Relaxed structures from a DFT study of a single Rh adatom at a close-packed step of Rh(100)

They can include metastable forms and reference structures, such as a clean host or a free molecule. Learned potentials proposed many of the starting structures, and made any amorphous part.

A clean slab (Rh80, net moment 12.4 μB), relaxed in r2SCAN+rVV10 with the first 40 atoms held:
80
Lattice="10.7147 0 0 1.3393 12.2019 0 0 0 23.4" pbc="T T F"
Rh 1.339 8.086 2
Rh 4.018 8.086 2
Rh 6.697 8.086 2
Rh 9.375 8.086 2
Rh 1.339 10.732 2.416
Rh 4.018 10.732 2.416
Rh 6.697 10.732 2.416
Rh 9.375 10.732 2.416
Rh 2.679 1.176 2.832
Rh 5.357 1.176 2.832
Rh 8.036 1.176 2.832
Rh 10.715 1.176 2.832
Rh 2.679 3.822 3.247
Rh 5.357 3.822 3.247
Rh 8.036 3.822 3.247
Rh 10.715 3.822 3.247
Rh 2.679 6.468 3.663
Rh 5.357 6.468 3.663
Rh 8.036 6.468 3.663
Rh 10.715 6.468 3.663
Rh 2.679 9.115 4.079
Rh 5.357 9.115 4.079
Rh 8.036 9.115 4.079
Rh 10.715 9.115 4.079
Rh 2.679 11.761 4.495
Rh 5.357 11.761 4.495
Rh 8.036 11.761 4.495
Rh 10.715 11.761 4.495
Rh 1.339 2.205 4.911
Rh 4.018 2.205 4.911
Rh 6.697 2.205 4.911
Rh 9.375 2.205 4.911
Rh 1.339 4.851 5.327
Rh 4.018 4.851 5.327
Rh 6.697 4.851 5.327
Rh 9.375 4.851 5.327
Rh 1.339 7.497 5.742
Rh 4.018 7.497 5.742
Rh 6.697 7.497 5.742
Rh 9.375 7.497 5.742
Rh 1.34 10.136 6.147
Rh 4.018 10.136 6.147
Rh 6.697 10.136 6.147
Rh 9.376 10.136 6.147
Rh 2.679 0.566 6.586
Rh 5.358 0.566 6.586
Rh 8.037 0.566 6.586
Rh 10.715 0.566 6.586
Rh 2.678 3.209 7.016
Rh 5.357 3.209 7.016
Rh 8.035 3.209 7.016
Rh 10.714 3.209 7.016
Rh 2.679 5.844 7.393
Rh 5.357 5.844 7.393
Rh 8.036 5.844 7.393
Rh 10.715 5.844 7.393
Rh 2.679 8.505 7.784
Rh 5.358 8.505 7.784
Rh 8.036 8.505 7.784
Rh 10.715 8.505 7.784
Rh 2.679 11.189 8.283
Rh 5.358 11.189 8.283
Rh 8.037 11.189 8.283
Rh 10.716 11.189 8.283
Rh 1.339 1.596 8.598
Rh 4.018 1.596 8.598
Rh 6.696 1.596 8.598
Rh 9.375 1.596 8.598
Rh 1.34 4.272 9.007
Rh 4.018 4.272 9.007
Rh 6.697 4.272 9.007
Rh 9.376 4.272 9.007
Rh 1.34 6.905 9.394
Rh 4.018 6.905 9.394
Rh 6.697 6.905 9.394
Rh 9.375 6.905 9.394
Rh 1.34 9.525 9.76
Rh 4.018 9.525 9.76
Rh 6.697 9.525 9.76
Rh 9.376 9.525 9.76

A clean slab (Rh80), relaxed in PBEsol with the first 40 atoms held:
80
Lattice="10.692 0 0 1.3365 12.1761 0 0 0 23.3506" pbc="T T F"
Rh 1.337 8.069 1.996
Rh 4.01 8.069 1.996
Rh 6.683 8.069 1.996
Rh 9.356 8.069 1.996
Rh 1.336 10.709 2.411
Rh 4.01 10.709 2.411
Rh 6.683 10.709 2.411
Rh 9.356 10.709 2.411
Rh 2.673 1.174 2.826
Rh 5.346 1.174 2.826
Rh 8.019 1.174 2.826
Rh 10.692 1.174 2.826
Rh 2.673 3.814 3.24
Rh 5.346 3.814 3.24
Rh 8.019 3.814 3.24
Rh 10.692 3.814 3.24
Rh 2.673 6.455 3.655
Rh 5.346 6.455 3.655
Rh 8.019 6.455 3.655
Rh 10.692 6.455 3.655
Rh 2.673 9.095 4.07
Rh 5.346 9.095 4.07
Rh 8.019 9.095 4.07
Rh 10.692 9.095 4.07
Rh 2.673 11.736 4.485
Rh 5.346 11.736 4.485
Rh 8.019 11.736 4.485
Rh 10.692 11.736 4.485
Rh 1.337 2.2 4.9
Rh 4.01 2.2 4.9
Rh 6.683 2.2 4.9
Rh 9.355 2.2 4.9
Rh 1.337 4.841 5.315
Rh 4.01 4.841 5.315
Rh 6.683 4.841 5.315
Rh 9.356 4.841 5.315
Rh 1.337 7.482 5.73
Rh 4.01 7.482 5.73
Rh 6.683 7.482 5.73
Rh 9.356 7.482 5.73
Rh 1.337 10.118 6.132
Rh 4.01 10.118 6.132
Rh 6.683 10.118 6.132
Rh 9.356 10.118 6.132
Rh 2.674 0.566 6.57
Rh 5.347 0.566 6.57
Rh 8.02 0.566 6.57
Rh 10.693 0.566 6.57
Rh 2.672 3.204 6.999
Rh 5.345 3.204 6.999
Rh 8.018 3.204 6.999
Rh 10.691 3.204 6.999
Rh 2.673 5.834 7.38
Rh 5.346 5.834 7.38
Rh 8.019 5.834 7.38
Rh 10.692 5.834 7.38
Rh 2.673 8.486 7.766
Rh 5.346 8.486 7.766
Rh 8.019 8.486 7.766
Rh 10.692 8.486 7.766
Rh 2.674 11.162 8.26
Rh 5.346 11.162 8.26
Rh 8.02 11.162 8.26
Rh 10.693 11.162 8.26
Rh 1.337 1.597 8.574
Rh 4.01 1.597 8.574
Rh 6.683 1.597 8.574
Rh 9.356 1.597 8.574
Rh 1.337 4.264 8.986
Rh 4.01 4.264 8.986
Rh 6.683 4.264 8.986
Rh 9.356 4.264 8.986
Rh 1.337 6.894 9.37
Rh 4.01 6.894 9.37
Rh 6.683 6.894 9.37
Rh 9.356 6.894 9.37
Rh 1.337 9.505 9.732
Rh 4.01 9.505 9.732
Rh 6.683 9.505 9.732
Rh 9.356 9.505 9.732

A clean slab (Rh80), relaxed in RPBE with the first 40 atoms held:
80
Lattice="10.9002 0 0 1.3625 12.4132 0 0 0 23.8053" pbc="T T F"
Rh 1.363 8.226 2.035
Rh 4.088 8.226 2.035
Rh 6.813 8.226 2.035
Rh 9.538 8.226 2.035
Rh 1.363 10.918 2.458
Rh 4.088 10.918 2.458
Rh 6.813 10.918 2.458
Rh 9.538 10.918 2.458
Rh 2.725 1.196 2.881
Rh 5.45 1.196 2.881
Rh 8.175 1.196 2.881
Rh 10.9 1.196 2.881
Rh 2.725 3.889 3.304
Rh 5.45 3.889 3.304
Rh 8.175 3.889 3.304
Rh 10.9 3.889 3.304
Rh 2.725 6.58 3.727
Rh 5.45 6.58 3.727
Rh 8.175 6.58 3.727
Rh 10.9 6.58 3.727
Rh 2.725 9.273 4.15
Rh 5.45 9.273 4.15
Rh 8.175 9.273 4.15
Rh 10.9 9.273 4.15
Rh 2.725 11.965 4.573
Rh 5.45 11.965 4.573
Rh 8.175 11.965 4.573
Rh 10.9 11.965 4.573
Rh 1.363 2.243 4.996
Rh 4.088 2.243 4.996
Rh 6.813 2.243 4.996
Rh 9.538 2.243 4.996
Rh 1.363 4.935 5.419
Rh 4.088 4.935 5.419
Rh 6.813 4.935 5.419
Rh 9.538 4.935 5.419
Rh 1.363 7.627 5.842
Rh 4.088 7.627 5.842
Rh 6.813 7.627 5.842
Rh 9.538 7.627 5.842
Rh 1.363 10.311 6.246
Rh 4.088 10.311 6.246
Rh 6.813 10.311 6.246
Rh 9.538 10.311 6.246
Rh 2.726 0.573 6.695
Rh 5.451 0.573 6.695
Rh 8.176 0.573 6.695
Rh 10.901 0.573 6.695
Rh 2.724 3.264 7.134
Rh 5.449 3.264 7.134
Rh 8.175 3.264 7.134
Rh 10.9 3.264 7.134
Rh 2.725 5.945 7.521
Rh 5.45 5.945 7.521
Rh 8.176 5.945 7.521
Rh 10.901 5.945 7.521
Rh 2.725 8.651 7.916
Rh 5.45 8.651 7.916
Rh 8.175 8.651 7.916
Rh 10.9 8.651 7.916
Rh 2.726 11.378 8.417
Rh 5.451 11.378 8.417
Rh 8.176 11.378 8.417
Rh 10.901 11.378 8.417
Rh 1.362 1.625 8.737
Rh 4.088 1.625 8.737
Rh 6.813 1.625 8.737
Rh 9.538 1.625 8.737
Rh 1.363 4.347 9.16
Rh 4.088 4.347 9.16
Rh 6.813 4.347 9.16
Rh 9.538 4.347 9.16
Rh 1.363 7.027 9.552
Rh 4.088 7.027 9.552
Rh 6.813 7.027 9.552
Rh 9.538 7.027 9.552
Rh 1.363 9.693 9.923
Rh 4.088 9.693 9.923
Rh 6.813 9.693 9.923
Rh 9.538 9.693 9.923
